Relaxed surfaces of Zr8C4O3 (R-3m)

Miller indices refer to the conventional cell with roughly a = 6.6 Å, c = 16.1 Å. A slab's termination, or an adsorbate's site, needn't be the most stable one. Unless it was free, the lattice is the bulk crystal's, which may come from another functional.

A (01-12) slab (8 C, 6 O and 16 Zr atoms), relaxed in r2SCAN with the first 15 atoms held:
30
Lattice="6.5935 0 0 0 6.5845 0 0 0 22.0896" pbc="T T F"
C 1.642 1.653 6.237
C 4.951 1.653 6.237
O 1.634 4.914 6.271
O 4.959 4.914 6.271
Zr 0 0.061 6.415
Zr 3.297 0.073 6.437
Zr 3.297 3.217 6.428
Zr 0 3.178 6.457
Zr 1.63 1.573 8.615
Zr 4.963 1.573 8.615
O 0 3.283 8.648
C 0 6.576 8.648
C 3.297 6.576 8.648
Zr 1.63 4.993 8.68
Zr 4.963 4.993 8.68
Zr 0 6.5 10.914
Zr 3.297 6.472 10.9
O 1.652 1.625 11.022
O 4.941 1.625 11.022
Zr 3.297 3.313 10.996
Zr 0 3.36 10.98
C 1.646 4.917 10.981
C 4.947 4.917 10.981
Zr 1.673 1.707 13.193
Zr 4.921 1.707 13.193
Zr 1.683 4.837 13.207
Zr 4.911 4.837 13.207
O 3.297 0.005 13.315
C 0 3.234 13.329
C 3.297 3.248 13.329

A (01-12) slab (8 C, 6 O and 16 Zr atoms), relaxed in r2SCAN with the first 15 atoms held:
30
Lattice="6.5935 0 0 0 6.5845 0 0 0 22.0896" pbc="T T F"
C 0 3.244 6.229
C 3.297 3.26 6.236
O 3.297 0.014 6.268
Zr 1.674 1.714 6.399
Zr 4.92 1.714 6.399
Zr 1.684 4.848 6.367
Zr 4.91 4.848 6.367
Zr 0 3.375 8.544
O 1.648 1.633 8.612
O 4.945 1.633 8.612
Zr 3.297 3.325 8.554
C 1.648 4.925 8.612
C 4.945 4.925 8.612
Zr 0 6.525 8.67
Zr 3.297 6.475 8.68
Zr 1.653 1.595 10.94
Zr 4.94 1.595 10.94
O 0 3.294 10.933
Zr 1.641 4.994 10.913
Zr 4.953 4.994 10.913
C 0 6.582 10.949
C 3.297 6.574 10.942
Zr 3.297 0.088 13.146
Zr 0 3.191 13.116
Zr 3.297 3.228 13.144
Zr 0 0.077 13.164
C 1.64 1.666 13.331
C 4.953 1.666 13.331
O 1.627 4.929 13.311
O 4.966 4.929 13.311

A (01-12) slab with CO added as an adsorbate (9 C, 7 O and 16 Zr atoms), relaxed in r2SCAN with the first 15 atoms held:
32
Lattice="0 6.5845 0 -6.5935 0 0 0 0 22.0896" pbc="T T F"
C -4.951 1.653 6.237
C -1.642 1.653 6.237
O -4.959 4.914 6.271
O -1.634 4.914 6.271
Zr -3.297 0.073 6.437
Zr 0 0.061 6.415
Zr -3.297 3.217 6.428
Zr 0 3.178 6.457
Zr -4.963 1.573 8.615
Zr -1.63 1.573 8.615
O 0 3.283 8.648
C -3.297 6.576 8.648
C 0 6.576 8.648
Zr -4.963 4.993 8.68
Zr -1.63 4.993 8.68
Zr -3.303 6.459 10.883
Zr -3.314 3.313 10.989
Zr -0.001 3.352 10.95
C -4.948 4.906 11.01
C -1.648 4.913 10.986
Zr -6.576 6.479 10.991
O -4.955 1.61 11.093
O -1.637 1.608 11.05
O -3.237 0.035 13.136
Zr -1.658 1.666 13.179
Zr -1.669 4.872 13.188
Zr -4.998 1.659 13.282
C -3.346 3.24 13.324
C -0.019 3.241 13.282
Zr -4.994 4.877 13.269
C -0.092 6.572 13.516
O -5.601 0.003 14.489

A (01-12) slab with CO added as an adsorbate (9 C, 7 O and 16 Zr atoms), relaxed in r2SCAN with the first 15 atoms held:
32
Lattice="0 6.5845 0 -6.5935 0 0 0 0 22.0896" pbc="T T F"
C -4.951 1.653 6.237
C -1.642 1.653 6.237
O -4.959 4.914 6.271
O -1.634 4.914 6.271
Zr -3.297 0.073 6.437
Zr 0 0.061 6.415
Zr -3.297 3.217 6.428
Zr 0 3.178 6.457
Zr -4.963 1.573 8.615
Zr -1.63 1.573 8.615
O 0 3.283 8.648
C -3.297 6.576 8.648
C 0 6.576 8.648
Zr -4.963 4.993 8.68
Zr -1.63 4.993 8.68
Zr -6.592 3.371 10.949
Zr -3.297 6.466 10.884
O -4.939 1.611 11.031
O -1.653 1.612 11.03
Zr -3.297 3.332 10.987
C -4.936 4.923 10.998
C -1.656 4.923 10.997
Zr -6.592 6.475 10.988
Zr -4.974 1.7 13.175
Zr -1.619 1.701 13.174
C 0 3.191 13.198
Zr -4.968 4.877 13.25
Zr -1.623 4.876 13.249
O -3.295 0.004 13.265
C -3.296 3.282 13.317
C -6.592 0.092 13.576
O 0 5.619 14.522
